Relaxed structures: F-43m GaN(110) on Pm-3m KMgF3(110)

3 cells of GaN(110) on 2 of KMgF3(110), with [1-1-2] along [1-10]; the film is strained by +1.4% and +1.4% in the plane and −0.6% along its normal. The learned potential PET-MAD placed the film on the substrate, for up to three pairs of terminations. DFT then relaxed up to 6 Å on each side of the interface, with the rest of the substrate held and the rest of the film rigid, and the same atoms of each slab alone.

The interface (42 F, 36 Ga, 14 K, 14 Mg and 36 N atoms), relaxed in r2SCAN+rVV10:
142
Lattice="0 5.5861 0 -7.9 0 0 0 0 51.2" pbc="T T F"
F -5.925 4.186 6.733
F -1.975 4.186 6.733
K -7.899 5.454 7.734
K -3.949 5.454 7.734
F -3.95 2.564 7.917
F 0 2.564 7.917
Mg -5.924 2.843 8.027
Mg -1.974 2.843 8.027
F -5.926 1.271 9.209
F -1.976 1.271 9.209
F -5.927 4.09 9.474
F -1.977 4.09 9.474
Mg -5.924 5.579 10.742
Mg -1.974 5.579 10.742
F -3.95 0.011 10.755
F 0 0.011 10.755
K -3.95 2.759 10.783
K 0 2.759 10.783
F -5.925 1.397 12.159
F -1.975 1.397 12.159
F -5.925 4.19 12.159
F -1.975 4.19 12.159
K -3.95 0 13.556
K 0 0 13.556
Mg -5.925 2.793 13.556
F -3.95 2.793 13.556
Mg -1.975 2.793 13.556
F 0 2.793 13.556
F -5.925 1.397 14.952
F -1.975 1.397 14.952
F -5.925 4.19 14.952
F -1.975 4.19 14.952
Mg -5.925 0 16.349
F -3.95 0 16.349
Mg -1.975 0 16.349
F 0 0 16.349
K -3.95 2.793 16.349
K 0 2.793 16.349
F -5.925 1.397 17.745
F -1.975 1.397 17.745
F -5.925 4.19 17.745
F -1.975 4.19 17.745
K -3.95 0 19.142
K 0 0 19.142
Mg -5.925 2.793 19.142
F -3.95 2.793 19.142
Mg -1.975 2.793 19.142
F 0 2.793 19.142
F -5.91 1.377 20.51
F -1.987 4.218 20.521
F -1.984 1.421 20.597
F -5.915 4.173 20.574
Mg -5.943 0.023 21.936
F 0 0.012 21.885
K -3.922 2.796 21.918
K -0.027 2.806 21.934
F -3.95 0.011 21.964
Mg -1.954 5.568 21.99
F -6.041 1.504 23.259
F -1.869 4.085 23.295
F -6.012 4.248 23.439
F -1.88 1.336 23.542
F -3.951 2.786 24.487
K -3.983 5.516 24.538
K -7.838 0.067 24.648
Mg -5.855 2.801 24.8
Mg -2.073 2.75 25.012
F -7.846 2.907 25.278
F -5.647 1.152 25.831
F -2.207 4.492 25.817
N -2.686 1.742 26.989
N -5.378 3.619 27.02
Ga -1.924 0.017 27.342
Ga -4.592 1.893 27.277
N -0.069 5.471 27.251
Ga -7.231 3.775 27.352
Ga -2.044 2.699 28.624
Ga -4.684 4.575 28.613
N -5.31 0.838 28.719
Ga -7.27 0.853 28.705
N -0.09 2.669 28.711
N -2.736 4.53 28.717
N -2.696 1.76 30.246
N -5.344 3.629 30.243
Ga -4.661 1.779 30.296
Ga -7.312 3.642 30.301
Ga -2.039 5.487 30.297
N -0.069 5.488 30.305
Ga -2.04 2.698 31.838
Ga -4.679 4.563 31.834
Ga -7.304 0.843 31.86
N -5.337 0.832 31.856
N -0.074 2.689 31.858
N -2.712 4.546 31.857
Ga -4.673 1.773 33.425
N -2.705 1.764 33.425
Ga -7.306 3.635 33.425
N -5.338 3.626 33.425
Ga -2.04 5.497 33.425
N -0.072 5.488 33.425
Ga -7.306 0.842 35.005
N -5.338 0.833 35.005
Ga -2.04 2.704 35.005
N -0.072 2.695 35.005
Ga -4.673 4.566 35.005
N -2.705 4.557 35.005
Ga -4.673 1.773 36.586
N -2.705 1.764 36.586
Ga -7.306 3.635 36.586
N -5.338 3.626 36.586
Ga -2.04 5.497 36.586
N -0.072 5.488 36.586
Ga -7.306 0.842 38.166
N -5.338 0.833 38.166
Ga -2.04 2.704 38.166
N -0.072 2.695 38.166
Ga -4.673 4.566 38.166
N -2.705 4.557 38.166
Ga -4.673 1.773 39.746
N -2.705 1.764 39.746
Ga -7.306 3.635 39.746
N -5.338 3.626 39.746
Ga -2.04 5.497 39.746
N -0.072 5.488 39.746
N -5.332 0.84 41.327
Ga -7.3 0.85 41.299
Ga -2.033 2.712 41.299
N -0.065 2.702 41.327
Ga -4.666 4.574 41.299
N -2.699 4.564 41.327
Ga -4.661 1.786 42.945
N -2.71 1.754 42.906
Ga -7.294 3.648 42.945
N -5.343 3.616 42.906
Ga -2.028 5.51 42.945
N -0.076 5.478 42.906
Ga -7.173 1.022 44.248
Ga -1.906 2.884 44.248
Ga -4.54 4.746 44.248
N -5.351 0.807 44.467
N -0.084 2.669 44.467
N -2.717 4.531 44.467

The strained slab of F-43m GaN(110) alone (36 Ga and 36 N atoms), relaxed in r2SCAN+rVV10:
72
Lattice="0 5.5861 0 -7.9 0 0 0 0 30.72" pbc="T T F"
N -2.715 1.753 6.689
N -5.349 3.615 6.689
N -0.082 5.477 6.689
Ga -1.906 0.105 6.906
Ga -4.539 1.967 6.906
Ga -7.172 3.829 6.905
Ga -7.293 0.866 8.214
Ga -2.026 2.728 8.215
Ga -4.66 4.59 8.215
N -5.342 0.832 8.251
N -0.076 2.694 8.251
N -2.709 4.556 8.251
N -2.698 1.779 9.837
N -5.331 3.641 9.836
N -0.065 5.503 9.836
Ga -4.666 1.79 9.856
Ga -7.299 3.652 9.855
Ga -2.032 5.515 9.856
N -5.337 0.842 11.415
Ga -7.304 0.854 11.408
Ga -2.037 2.716 11.408
N -0.07 2.704 11.415
Ga -4.671 4.578 11.408
N -2.704 4.566 11.415
Ga -4.67 1.787 12.987
N -2.702 1.777 12.987
Ga -7.303 3.649 12.987
N -5.335 3.639 12.987
Ga -2.037 5.511 12.987
N -0.069 5.502 12.987
N -5.335 0.846 14.567
Ga -7.303 0.856 14.567
Ga -2.037 2.718 14.567
N -0.069 2.708 14.567
Ga -4.67 4.58 14.567
N -2.702 4.571 14.567
Ga -4.67 1.787 16.147
N -2.702 1.777 16.147
Ga -7.303 3.649 16.147
N -5.335 3.639 16.147
Ga -2.037 5.511 16.147
N -0.069 5.502 16.147
N -5.335 0.846 17.727
Ga -7.303 0.856 17.727
Ga -2.037 2.718 17.727
N -0.069 2.708 17.727
Ga -4.67 4.58 17.727
N -2.702 4.571 17.727
Ga -4.67 1.787 19.307
N -2.702 1.777 19.307
Ga -7.303 3.649 19.307
N -5.335 3.639 19.307
Ga -2.037 5.511 19.307
N -0.069 5.502 19.307
Ga -7.297 0.864 20.861
N -5.329 0.854 20.888
Ga -2.03 2.726 20.861
N -0.062 2.716 20.888
Ga -4.663 4.588 20.861
N -2.696 4.578 20.888
Ga -4.658 1.799 22.506
N -2.707 1.767 22.468
N -5.34 3.629 22.468
Ga -7.291 3.661 22.506
Ga -2.025 5.524 22.506
N -0.073 5.491 22.468
Ga -7.17 1.036 23.809
Ga -1.903 2.898 23.809
Ga -4.537 4.76 23.809
N -5.348 0.82 24.029
N -0.081 2.683 24.029
N -2.714 4.545 24.029
